Relaxed surfaces of Ba7I2F12 (P-3m1)

Miller indices refer to the conventional cell with roughly a = 4.4 Å, c = 29.6 Å. A slab's termination, or an adsorbate's site, needn't be the most stable one. Unless it was free, the lattice is the bulk crystal's, which may come from another functional.

A (0001) slab (7 Ba, 12 F and 2 I atoms), relaxed in r2SCAN:
21
Lattice="4.4426 0 0 -2.2213 3.8474 0 0 0 41.4066" pbc="T T F"
I 2.221 1.282 7.902
Ba 0 0 10.085
F 0 2.565 10.98
F 0 0 12.768
Ba 0 2.565 13.641
F 2.221 1.282 14.503
F 0 2.565 16.311
Ba 2.221 1.282 17.172
F 0 0 18.035
F 2.221 1.282 19.841
Ba 0 0 20.703
F 0 2.565 21.566
F 0 0 23.372
Ba 0 2.565 24.234
F 2.221 1.282 25.096
F 0 2.565 26.904
Ba 2.221 1.282 27.766
F 0 0 28.638
F 2.221 1.282 30.427
Ba 0 0 31.322
I 0 2.565 33.505
